Relaxed structures from a DFT study of N on O's site in amorphous InGaZnO4 of low density (5.24 g/cm³)

They can include metastable forms and reference structures, such as a clean host or a free molecule. Learned potentials proposed many of the starting structures, and made any amorphous part.

A periodic cell (Ga24In24NO95Zn24, charge +1), relaxed in r2SCAN:
168
Lattice="13.1922 0 0 0 13.1922 0 0 0 13.1922" pbc="T T T"
O 3.49 1.723 0.01
O 1.223 4.403 0.066
In 4.473 11.185 0.14
Ga 8.329 0.702 0.166
O 9.726 6.84 0.335
O 5.962 8.142 0.348
In 11.731 0.541 0.396
O 11.512 2.7 0.353
O 12.202 11.682 0.691
O 2.692 12.341 0.745
O 7.185 5.275 0.903
Ga 9.867 3.331 1.001
O 0.633 0.764 1.069
Zn 12.705 4.041 1.05
O 8.505 2.17 1.285
O 12.648 6.046 1.374
Zn 7.275 11.165 1.428
O 8.471 12.665 1.538
Zn 4.551 6.175 1.609
O 1.312 9.7 1.55
O 3.503 4.517 1.771
O 2.788 7.289 1.765
In 0.881 11.768 1.764
O 5.415 12.111 1.755
In 4.076 0.496 2.086
In 1.578 5.565 2.109
In 10.713 6.577 2.176
Zn 5.895 8.576 2.243
Zn 1.087 2.043 2.404
O 10.216 4.485 2.392
O 4.23 9.623 2.474
O 11.056 0.474 2.629
Ga 7.456 5.817 2.611
Ga 2.561 8.883 2.698
Zn 7.367 2.37 2.848
O 0.5 3.799 2.814
O 7.2 9.844 2.843
O 5.5 1.869 2.977
O 5.809 6.686 2.977
Ga 9.298 0.002 3.136
Zn 4.155 3.29 3.072
O 2.825 1.796 3.178
O 8.826 6.953 3.166
O 7.225 4.213 3.525
O 3.082 12.284 3.52
O 0.017 11.838 3.619
O 11.778 7.496 3.739
In 4.863 11.184 3.724
Zn 8.329 8.745 3.98
Ga 12.201 0.129 4.06
O 8.692 1.472 4.144
O 1.438 6.252 4.112
O 0.378 1.369 4.276
Zn 10.115 4.479 4.31
O 9.101 11.742 4.253
O 1.899 9.238 4.403
O 5.958 12.777 4.618
O 4.332 4.189 4.731
Zn 5.089 5.941 4.7
Ga 12.889 6.357 4.673
In 2.269 0.43 4.859
O 11.921 4.846 4.872
Zn 5.471 1.359 5.004
In 0.139 3.348 4.985
Zn 11.537 8.788 5.014
Zn 0.779 10.707 5.027
O 4.318 7.566 5.336
Ga 7.245 4.059 5.35
O 9.736 9.405 5.383
O 5.636 10.302 5.441
Zn 10.572 11.333 5.468
In 7.363 11.575 5.525
In 2.286 7.556 5.588
O 7.429 8.119 5.635
O 8.953 4.694 5.729
O 11.325 13.137 5.686
Ga 8.457 1.433 6.019
O 6.842 2.389 5.976
Ga 5.688 8.582 6.012
O 12.277 10.221 5.986
O 3.639 1.523 6.099
Ga 3.445 3.47 6.144
O 6.41 5.519 6.131
O 1.411 12.203 6.138
O 1.711 4.026 6.198
Zn 8.236 6.436 6.226
O 0.138 7.293 6.242
O 8.364 12.96 6.758
O 12.581 2.744 6.88
Ga 9.06 9.089 7.092
O 9.576 2.328 7.246
In 11.428 1.175 7.41
O 7.746 10.411 7.417
O 4.453 3.698 7.626
O 9.21 7.35 7.633
O 2.455 7.277 7.735
Zn 0.69 3.725 7.906
Zn 5.966 4.885 7.908
O 5.47 8.567 7.873
Zn 12.108 9.712 7.875
Ga 1.244 12.254 7.928
Ga 0.672 6.887 7.966
Zn 3.601 1.141 8.109
O 10.222 10.131 8.259
Zn 8.957 11.957 8.32
O 0.066 0.407 8.611
Ga 9.207 3.603 8.573
O 2.919 12.558 8.579
O 7.753 4.756 8.672
Ga 6.625 9.711 8.742
O 2.023 2.525 8.838
O 0.285 10.887 8.827
O 0.257 5.393 8.924
O 10.601 0.01 9.022
O 12.849 8.126 8.961
In 4.045 7.678 9.112
O 10.308 4.946 9.412
O 4.88 5.68 9.386
In 8.696 6.57 9.507
In 3.851 3.619 9.592
O 4.595 1.652 9.678
O 2.934 9.457 9.676
Zn 11.704 6.422 9.768
O 7.809 8.763 9.798
O 5.833 10.961 9.777
Ga 0.807 1.647 9.909
In 3.819 11.336 9.967
In 12.202 12.217 9.972
O 9.52 2.457 10.082
O 8.329 12.46 10.091
In 0.948 9.23 10.212
Zn 9.714 9.659 10.18
O 12.803 2.999 10.433
Ga 9.454 0.657 10.462
O 10.313 7.626 10.513
O 5.199 7.895 10.942
O 2.683 4.56 10.953
O 11.279 10.68 10.954
In 10.912 3.711 11.136
In 0.717 4.699 11.094
Zn 6.828 12.014 11.212
N 1.062 0.426 11.307
In 5.682 5.613 11.328
O 7.644 6.337 11.39
O 12.779 0.23 11.605
O 12.125 5.594 11.564
O 4.309 12.48 11.631
In 5.062 1.377 11.658
O 5.082 3.585 11.676
O 1.206 7.746 11.914
In 7.06 8.864 11.865
O 0.729 10.422 11.935
O 6.893 0.598 12.235
O 9.017 9.466 12.153
O 9.898 0.593 12.311
Ga 10.211 8.121 12.328
O 9.473 4.16 12.576
Ga 4.373 7.916 12.616
Ga 12.126 10.439 12.568
O 3.433 9.471 12.71
O 6.519 10.776 12.731
O 4.253 6.077 12.832
Ga 2.01 0.563 12.903
In 3.312 3.983 12.916
Ga 8.46 5.643 12.905
Zn 12.861 6.959 12.866
O 11.807 8.67 13.048
Ga 1.636 9.181 13.017

A periodic cell (Ga24In24NO95Zn24, charge +1), relaxed in HSE06:
168
Lattice="13.1922 0 0 0 13.1922 0 0 0 13.1922" pbc="T T T"
O 1.214 4.398 0.05
In 4.475 11.23 0.089
Ga 8.318 0.714 0.164
O 9.741 6.823 0.321
O 5.989 8.165 0.326
In 11.726 0.534 0.396
O 11.52 2.663 0.428
O 12.197 11.68 0.679
O 2.701 12.371 0.757
O 7.214 5.258 0.883
Ga 9.878 3.32 1.01
O 0.623 0.753 1.077
Zn 12.714 4.032 1.055
O 8.495 2.183 1.271
O 12.648 6.041 1.374
Zn 7.268 11.169 1.423
O 1.332 9.722 1.549
O 8.457 12.68 1.54
Zn 4.497 6.184 1.616
In 0.865 11.771 1.737
O 5.39 12.074 1.746
O 3.476 4.512 1.759
O 2.745 7.279 1.787
In 4.081 0.457 2.131
In 1.559 5.556 2.131
In 10.709 6.558 2.167
Zn 5.897 8.567 2.231
Zn 1.083 2.025 2.422
O 10.215 4.483 2.396
O 11.056 0.436 2.645
Ga 7.45 5.804 2.588
O 4.233 9.568 2.559
Ga 2.548 8.877 2.714
Zn 7.36 2.368 2.839
O 0.507 3.788 2.823
O 7.198 9.84 2.832
O 5.487 1.856 2.971
O 5.801 6.666 2.952
Zn 4.135 3.279 3.064
O 8.818 6.948 3.127
Ga 9.296 13.177 3.141
O 2.823 1.766 3.172
O 7.22 4.211 3.517
O 0.057 11.854 3.608
O 3.133 12.284 3.572
In 4.883 11.154 3.735
O 11.759 7.452 3.752
Zn 8.315 8.722 3.97
Ga 12.212 0.119 4.065
O 8.69 1.458 4.138
O 1.431 6.239 4.131
O 0.384 1.363 4.296
Zn 10.135 4.477 4.32
O 9.099 11.736 4.269
O 1.873 9.213 4.413
O 5.98 12.757 4.599
O 4.304 4.194 4.717
Zn 5.095 5.941 4.695
Ga 12.887 6.341 4.695
In 2.273 0.42 4.871
O 11.938 4.821 4.889
Zn 5.477 1.335 4.999
In 0.145 3.332 4.998
Zn 11.513 8.771 4.999
Zn 0.78 10.708 5.029
Ga 7.251 4.057 5.337
O 4.309 7.552 5.362
O 9.725 9.387 5.39
O 5.646 10.306 5.463
Zn 10.577 11.322 5.469
In 7.367 11.573 5.531
In 2.283 7.546 5.592
O 7.396 8.093 5.603
O 8.946 4.703 5.715
O 11.341 13.124 5.693
Ga 8.453 1.43 6.01
O 6.846 2.387 5.958
Ga 5.679 8.582 6.013
O 12.272 10.2 5.969
O 3.641 1.519 6.095
Ga 3.451 3.465 6.138
O 6.4 5.492 6.129
O 1.41 12.205 6.148
O 1.711 3.992 6.198
Zn 8.21 6.435 6.237
O 0.148 7.273 6.257
O 8.353 12.964 6.753
O 12.578 2.726 6.886
Ga 9.081 9.099 7.109
O 9.577 2.324 7.234
In 11.424 1.169 7.404
O 7.761 10.407 7.417
O 4.428 3.703 7.636
O 9.166 7.362 7.649
O 2.464 7.292 7.743
Zn 0.689 3.718 7.905
Zn 5.959 4.873 7.912
O 5.476 8.573 7.877
Zn 12.13 9.723 7.872
Ga 1.243 12.265 7.934
Ga 0.69 6.889 7.979
Zn 3.608 1.162 8.123
O 10.238 10.132 8.26
Zn 8.935 11.983 8.327
O 0.065 0.406 8.622
Ga 9.203 3.603 8.553
O 2.92 12.572 8.572
O 7.761 4.757 8.653
Ga 6.632 9.716 8.738
O 0.29 10.899 8.837
O 2.013 2.53 8.867
O 0.264 5.395 8.922
O 10.611 0.026 9.03
O 12.882 8.138 8.972
In 4.058 7.686 9.108
O 10.307 4.956 9.386
O 4.88 5.689 9.395
In 8.698 6.559 9.509
In 3.84 3.64 9.6
O 4.603 1.69 9.687
O 2.948 9.469 9.691
O 5.835 10.994 9.729
Zn 11.716 6.436 9.763
O 7.805 8.79 9.817
Ga 0.794 1.648 9.918
In 3.835 11.347 9.928
In 12.2 12.223 9.973
O 9.522 2.474 10.068
O 8.319 12.508 10.084
In 0.969 9.24 10.22
Zn 9.728 9.648 10.183
O 12.785 3.001 10.444
Ga 9.46 0.68 10.464
O 10.305 7.619 10.511
O 5.21 7.911 10.93
O 2.672 4.574 10.951
O 11.282 10.694 10.954
In 10.903 3.746 11.09
In 0.712 4.68 11.093
Zn 6.803 12.058 11.185
N 1.03 0.462 11.337
In 5.679 5.626 11.332
O 7.653 6.286 11.367
O 12.14 5.602 11.545
O 12.786 0.211 11.612
O 4.318 12.49 11.59
In 5.053 1.414 11.661
O 5.069 3.615 11.682
O 1.218 7.77 11.922
In 7.071 8.905 11.864
O 0.734 10.421 11.937
O 6.869 0.625 12.246
O 9.028 9.457 12.163
O 9.886 0.602 12.312
Ga 10.214 8.114 12.329
O 9.527 4.156 12.579
Ga 4.404 7.94 12.602
Ga 12.129 10.433 12.559
O 3.454 9.483 12.748
O 6.516 10.803 12.702
O 4.259 6.108 12.83
Ga 2.002 0.589 12.914
In 3.3 4.003 12.908
Ga 8.48 5.623 12.887
Zn 12.876 6.957 12.866
O 11.811 8.669 13.031
Ga 1.654 9.194 13.021
O 3.47 1.753 13.153

A periodic cell (Ga24In24NO95Zn24, net moment 1 μB), relaxed in r2SCAN:
168
Lattice="13.1922 0 0 0 13.1922 0 0 0 13.1922" pbc="T T T"
O 3.671 1.836 0.092
O 11.496 2.677 0.378
O 9.927 6.749 0.376
O 6.133 8.257 0.407
Ga 8.207 0.729 0.451
O 12.306 11.725 0.469
O 2.697 12.618 0.542
In 11.568 0.491 0.598
Zn 12.931 3.946 0.788
O 7.201 5.373 0.907
O 0.493 0.816 1.074
Ga 9.897 3.322 1.113
O 12.888 5.915 1.224
Zn 7.198 11.164 1.446
O 8.485 2.242 1.453
O 1.426 9.805 1.538
In 1.016 11.879 1.593
Zn 4.402 6.249 1.731
O 5.356 12.103 1.669
O 3.282 4.603 1.772
O 8.339 12.683 1.805
In 4.094 0.569 1.986
O 2.691 7.3 2.039
In 10.886 6.472 2.193
Zn 5.919 8.592 2.317
Zn 1.022 2.12 2.392
O 10.308 4.458 2.492
In 1.491 5.655 2.48
O 10.945 0.427 2.626
Ga 7.451 5.868 2.624
O 4.259 9.555 2.684
O 0.415 3.863 2.823
Ga 2.542 8.97 2.802
O 5.462 1.959 2.924
O 7.202 9.898 2.917
O 2.78 1.839 3.001
Zn 7.332 2.4 2.983
O 5.784 6.698 2.996
Zn 4.067 3.339 3.074
O 8.909 6.918 3.14
O 0.085 11.889 3.436
O 3.071 12.336 3.428
Ga 9.248 13.15 3.375
O 7.25 4.277 3.556
O 11.94 7.558 3.647
In 4.85 11.242 3.708
Ga 12.271 0.152 3.898
Zn 8.337 8.692 3.953
O 0.376 1.441 4.218
O 8.636 1.47 4.282
Zn 10.038 4.575 4.383
O 6.085 12.778 4.392
O 1.324 6.222 4.479
O 1.788 9.255 4.474
Zn 11.463 9.056 4.634
O 9.163 11.729 4.562
O 4.125 4.38 4.655
In 2.284 0.519 4.776
Zn 5.055 6.032 4.759
Zn 5.45 1.289 4.942
Zn 0.758 10.833 4.941
In 0.055 3.415 4.978
O 11.851 4.97 4.969
Ga 12.765 6.517 4.954
O 9.721 9.126 5.335
O 11.313 0.115 5.404
Ga 7.207 4.137 5.376
O 4.257 7.659 5.377
O 7.241 8.059 5.438
In 7.306 11.53 5.54
O 5.517 10.42 5.574
In 2.266 7.647 5.724
O 3.719 1.624 5.751
O 8.9 4.752 5.812
O 12.248 10.278 5.834
O 6.702 2.494 5.948
Zn 10.645 11.534 5.861
Ga 5.636 8.663 6.023
Ga 8.238 1.469 6.119
Ga 3.468 3.442 6.1
O 1.439 12.27 6.078
O 1.67 3.794 6.227
O 6.334 5.54 6.197
Zn 8.11 6.52 6.212
O 0.062 7.44 6.526
O 12.43 2.736 6.823
O 7.665 13.11 6.865
Ga 9.316 9.035 7.12
In 11.362 1.09 7.219
O 9.462 2.183 7.359
O 7.999 10.368 7.422
Zn 12.46 9.126 7.523
O 4.34 3.896 7.617
O 9.025 7.313 7.693
O 10.431 12.414 7.741
O 2.541 7.143 7.798
Zn 0.674 3.387 7.886
O 5.586 8.553 7.905
Ga 1.214 12.17 7.866
Zn 5.997 4.819 7.969
Ga 0.815 6.656 8.141
O 10.674 9.625 8.255
Zn 8.509 12.277 8.323
O 13.057 0.178 8.504
O 0.346 10.619 8.534
Ga 9.177 3.415 8.737
Ga 6.841 9.632 8.718
O 7.741 4.592 8.789
O 2.764 12.503 8.759
O 0.201 5.131 8.879
In 4.162 7.656 9.168
O 13.049 7.866 9.171
In 11.648 11.531 9.161
O 1.836 2.768 9.281
O 10.298 4.789 9.508
O 4.988 5.708 9.49
In 8.77 6.395 9.545
In 3.76 3.808 9.576
O 3.055 9.422 9.645
O 6.067 11.034 9.572
Zn 2.736 0.994 9.733
In 4.041 11.258 9.768
O 4.427 1.857 9.935
Zn 11.869 6.178 9.894
O 7.971 8.762 9.873
Zn 9.905 9.282 10.135
O 9.523 2.277 10.225
In 1.028 9.252 10.185
O 8.528 12.477 10.201
Ga 12.961 0.919 10.267
O 12.452 2.656 10.435
O 10.434 7.342 10.621
O 11.443 13.12 10.62
Ga 9.685 0.542 10.837
In 0.822 4.014 10.828
O 11.539 10.239 10.756
O 5.35 7.975 10.987
O 2.685 4.832 11.057
N 1.408 0.715 11.19
Zn 6.843 12.12 11.178
In 10.847 3.647 11.286
O 7.742 6.352 11.434
O 4.612 12.509 11.368
In 5.755 5.701 11.467
O 12.439 5.256 11.621
In 5.202 1.589 11.785
O 5.19 3.746 11.883
O 1.416 7.811 11.931
In 7.251 8.937 11.928
O 0.902 10.488 11.889
O 9.238 9.378 12.217
O 6.913 0.643 12.372
Ga 10.431 8.042 12.39
Ga 12.269 10.405 12.418
O 9.782 0.568 12.686
O 9.432 4.127 12.689
Zn 13.13 6.844 12.698
Ga 4.554 8.053 12.664
O 6.62 10.848 12.69
O 3.563 9.568 12.796
O 1.298 3.186 12.925
In 3.336 4.076 12.93
Ga 1.897 1.142 12.97
Ga 8.531 5.685 12.968
O 4.294 6.247 12.957
O 12.051 8.613 13.015
Ga 1.754 9.247 13.015
In 4.486 11.406 13.13

A periodic cell (Ga24In24NO95Zn24, net moment 1 μB), relaxed in HSE06:
168
Lattice="13.1922 0 0 0 13.1922 0 0 0 13.1922" pbc="T T T"
O 3.671 1.821 0.102
Ga 8.213 0.74 0.445
O 11.504 2.66 0.428
O 9.943 6.712 0.354
O 6.112 8.277 0.38
O 12.297 11.727 0.449
In 11.56 0.49 0.617
O 2.682 12.612 0.56
Zn 12.939 3.933 0.807
O 7.217 5.379 0.895
O 0.486 0.811 1.072
Ga 9.908 3.324 1.121
O 12.899 5.907 1.231
O 8.492 2.249 1.446
Zn 7.196 11.177 1.442
O 1.429 9.81 1.524
In 0.982 11.871 1.559
Zn 4.385 6.256 1.711
O 5.34 12.1 1.66
O 3.274 4.606 1.764
O 8.343 12.694 1.799
In 4.094 0.557 2.008
O 2.677 7.299 2.05
In 10.868 6.468 2.183
Zn 5.908 8.595 2.296
Zn 1.03 2.104 2.403
O 10.311 4.464 2.498
In 1.491 5.652 2.485
O 10.954 0.391 2.638
Ga 7.449 5.871 2.609
O 4.254 9.556 2.702
O 0.436 3.856 2.837
Ga 2.539 8.973 2.794
O 5.462 1.951 2.926
O 7.199 9.89 2.893
O 2.785 1.827 3.004
Zn 7.333 2.408 2.975
O 5.779 6.695 2.974
Zn 4.064 3.335 3.073
O 8.901 6.932 3.101
O 0.119 11.895 3.424
Ga 9.247 13.138 3.376
O 7.251 4.286 3.549
O 3.126 12.352 3.47
O 11.911 7.516 3.661
In 4.872 11.236 3.709
Ga 12.288 0.137 3.901
Zn 8.322 8.685 3.949
O 0.389 1.426 4.227
O 8.648 1.461 4.278
Zn 10.08 4.565 4.401
O 6.098 12.769 4.395
O 1.328 6.234 4.474
O 1.794 9.246 4.471
Zn 11.437 9.029 4.634
O 9.156 11.73 4.575
O 4.124 4.381 4.652
In 2.295 0.508 4.787
Zn 5.068 6.034 4.754
Zn 5.455 1.282 4.942
Zn 0.764 10.829 4.941
In 0.079 3.393 4.985
O 11.885 4.94 4.997
Ga 12.773 6.498 4.956
O 11.341 0.094 5.409
Ga 7.221 4.14 5.364
O 4.261 7.649 5.402
O 7.224 8.037 5.426
O 9.705 9.107 5.35
O 5.541 10.417 5.567
In 7.306 11.547 5.558
O 3.718 1.624 5.747
In 2.273 7.646 5.713
O 8.904 4.767 5.795
O 12.247 10.258 5.812
O 6.723 2.497 5.93
Zn 10.651 11.525 5.864
Ga 5.639 8.666 6.024
Ga 8.249 1.471 6.111
Ga 3.473 3.441 6.092
O 1.446 12.265 6.087
O 1.677 3.792 6.225
O 6.335 5.519 6.199
Zn 8.097 6.518 6.232
O 0.06 7.433 6.522
O 12.449 2.707 6.818
O 7.671 13.122 6.867
Ga 9.306 9.033 7.133
In 11.374 1.076 7.207
O 9.482 2.176 7.349
O 7.999 10.373 7.427
Zn 12.46 9.136 7.522
O 4.337 3.876 7.619
O 8.967 7.329 7.732
O 10.447 12.412 7.747
O 2.539 7.169 7.792
Zn 0.67 3.409 7.885
O 5.59 8.571 7.906
Ga 1.212 12.176 7.873
Zn 5.995 4.796 7.971
Ga 0.818 6.671 8.132
O 10.672 9.619 8.25
Zn 8.52 12.291 8.325
O 13.061 0.182 8.507
O 0.339 10.63 8.55
Ga 9.183 3.396 8.731
Ga 6.832 9.66 8.723
O 7.754 4.57 8.773
O 2.757 12.509 8.77
O 0.217 5.15 8.878
In 4.177 7.66 9.149
O 13.067 7.881 9.171
In 11.649 11.533 9.168
O 1.823 2.775 9.288
O 10.306 4.78 9.495
O 4.97 5.7 9.489
In 8.778 6.353 9.548
O 6.047 11.074 9.536
In 3.727 3.814 9.554
O 3.071 9.428 9.641
Zn 2.749 1.004 9.74
In 4.037 11.27 9.76
Zn 11.88 6.188 9.895
O 7.947 8.829 9.909
O 4.421 1.899 9.981
Zn 9.88 9.278 10.137
O 9.535 2.281 10.225
In 1.062 9.242 10.176
O 8.511 12.518 10.199
Ga 12.96 0.927 10.263
O 12.459 2.659 10.47
O 10.417 7.338 10.613
O 11.441 13.135 10.598
Ga 9.69 0.549 10.842
In 0.825 4.01 10.841
O 11.455 10.286 10.773
O 5.341 7.971 10.967
O 2.692 4.799 11.069
N 1.402 0.722 11.2
Zn 6.817 12.152 11.164
In 10.85 3.661 11.267
O 7.734 6.29 11.403
O 4.594 12.506 11.363
In 5.732 5.703 11.463
O 12.448 5.26 11.607
In 5.213 1.635 11.814
O 1.418 7.82 11.931
In 7.238 8.976 11.939
O 0.869 10.472 11.864
O 5.21 3.765 11.964
O 9.215 9.348 12.269
O 6.905 0.667 12.38
Ga 10.415 8.027 12.388
Ga 12.243 10.397 12.405
Ga 4.542 8.068 12.633
O 9.791 0.569 12.689
O 9.463 4.117 12.689
Zn 13.134 6.845 12.708
O 6.606 10.873 12.676
O 3.556 9.585 12.786
O 1.306 3.182 12.932
In 3.335 4.062 12.939
Ga 8.533 5.662 12.945
O 4.282 6.27 12.938
Ga 1.901 1.133 12.982
O 12.037 8.608 12.992
Ga 1.75 9.261 13.001
In 4.476 11.422 13.122

A periodic cell (Ga24In24NO95Zn24, charge -1), relaxed in r2SCAN:
168
Lattice="13.1922 0 0 0 13.1922 0 0 0 13.1922" pbc="T T T"
O 3.58 1.718 0.074
Ga 8.208 0.734 0.448
O 11.496 2.676 0.416
O 9.888 6.758 0.378
O 6.131 8.248 0.411
O 12.252 11.69 0.501
In 11.599 0.499 0.573
O 2.717 12.428 0.599
Zn 12.864 4.02 0.817
O 7.2 5.364 0.923
O 0.549 0.758 0.997
Ga 9.892 3.321 1.118
O 12.848 5.982 1.267
O 8.476 2.247 1.453
Zn 7.219 11.165 1.455
O 1.393 9.739 1.574
In 0.954 11.805 1.601
Zn 4.438 6.213 1.722
O 5.377 12.092 1.681
O 3.316 4.589 1.782
O 8.351 12.686 1.805
In 4.083 0.542 1.983
O 2.727 7.291 2.036
Zn 1.066 2.133 2.247
In 10.879 6.504 2.193
Zn 5.923 8.589 2.319
In 1.513 5.646 2.449
O 10.296 4.478 2.484
O 10.961 0.421 2.61
Ga 7.466 5.864 2.633
O 4.268 9.559 2.692
O 0.445 3.856 2.8
Ga 2.558 8.95 2.82
O 5.47 1.933 2.921
O 7.214 9.893 2.918
O 2.783 1.837 2.98
Zn 7.333 2.391 2.989
O 5.8 6.7 2.999
Zn 4.088 3.32 3.066
O 8.913 6.926 3.154
Ga 9.27 13.15 3.369
O 0.067 11.866 3.454
O 3.102 12.342 3.464
O 7.259 4.271 3.561
O 11.922 7.587 3.666
In 4.87 11.245 3.72
Ga 12.279 0.16 3.892
Zn 8.343 8.697 3.966
O 0.386 1.447 4.137
O 8.656 1.469 4.277
Zn 10.056 4.588 4.381
O 1.337 6.253 4.445
O 6.115 12.776 4.404
O 1.817 9.27 4.495
O 4.144 4.382 4.635
O 9.187 11.733 4.564
Zn 11.463 9.076 4.665
In 2.271 0.542 4.759
Zn 5.065 6.034 4.754
Zn 5.456 1.28 4.944
In 0.071 3.41 4.922
O 11.874 4.982 4.933
Ga 12.781 6.533 4.936
Zn 0.776 10.841 4.968
O 11.324 0.141 5.403
Ga 7.22 4.134 5.381
O 4.263 7.655 5.383
O 7.24 8.058 5.441
O 9.715 9.135 5.354
O 5.536 10.419 5.582
In 7.33 11.528 5.551
O 3.721 1.637 5.728
In 2.271 7.646 5.733
O 8.914 4.757 5.809
O 6.722 2.486 5.944
O 12.258 10.292 5.86
Zn 10.665 11.562 5.878
Ga 5.639 8.662 6.033
Ga 8.264 1.467 6.115
Ga 3.46 3.452 6.069
O 1.402 12.318 6.074
O 1.667 3.817 6.187
O 6.348 5.543 6.188
Zn 8.122 6.524 6.209
O 0.08 7.453 6.515
O 12.427 2.76 6.767
O 7.689 13.112 6.868
Ga 9.319 9.045 7.141
In 11.398 1.103 7.233
O 9.479 2.187 7.361
O 7.995 10.375 7.436
O 4.353 3.91 7.571
Zn 12.474 9.168 7.553
O 9.025 7.318 7.696
O 10.444 12.423 7.746
O 2.548 7.159 7.815
Zn 0.638 3.439 7.856
O 5.584 8.554 7.912
Ga 1.228 12.232 7.879
Zn 5.994 4.835 7.963
Ga 0.812 6.691 8.148
O 10.672 9.645 8.267
Zn 8.531 12.285 8.334
O 13.044 0.21 8.5
O 0.372 10.664 8.555
Ga 9.169 3.417 8.734
Ga 6.822 9.653 8.729
O 2.838 12.573 8.651
O 7.731 4.592 8.777
O 0.169 5.174 8.866
O 1.81 2.827 9.223
In 4.163 7.671 9.191
O 13.059 7.922 9.163
In 11.681 11.584 9.185
In 3.708 3.803 9.5
O 10.279 4.798 9.494
O 4.991 5.703 9.485
In 8.748 6.397 9.546
O 6.04 11.045 9.586
O 3.066 9.456 9.669
Zn 2.674 1.033 9.776
In 4.007 11.332 9.77
O 4.405 1.879 9.945
Zn 11.853 6.185 9.873
O 7.959 8.768 9.869
Zn 9.902 9.305 10.135
O 9.486 2.296 10.234
In 1.042 9.286 10.206
O 8.519 12.491 10.21
Ga 13.021 0.927 10.336
O 12.442 2.672 10.43
O 10.416 7.352 10.601
O 11.431 13.166 10.615
Ga 9.681 0.562 10.839
O 11.534 10.264 10.76
In 0.825 4.01 10.864
O 2.724 4.813 11.022
O 5.348 7.967 10.993
N 1.407 0.487 11.129
Zn 6.834 12.124 11.189
In 10.847 3.661 11.271
O 7.709 6.321 11.43
O 4.619 12.495 11.418
In 5.719 5.632 11.471
O 12.399 5.292 11.595
In 5.168 1.571 11.799
O 1.413 7.776 11.934
In 7.241 8.917 11.923
O 5.203 3.702 12.034
O 0.888 10.441 11.953
O 9.228 9.373 12.206
O 6.905 0.642 12.38
Ga 10.412 8.026 12.377
Ga 12.252 10.388 12.429
O 9.787 0.582 12.69
O 9.439 4.128 12.691
Zn 13.108 6.827 12.69
Ga 4.552 8.018 12.669
O 6.64 10.833 12.698
Ga 1.968 0.735 12.823
O 3.552 9.517 12.834
In 3.281 4.029 12.935
O 1.224 3.499 12.973
Ga 8.512 5.671 12.965
O 4.29 6.224 12.954
O 12.025 8.597 13.013
Ga 1.744 9.188 13.05
In 4.521 11.328 13.156
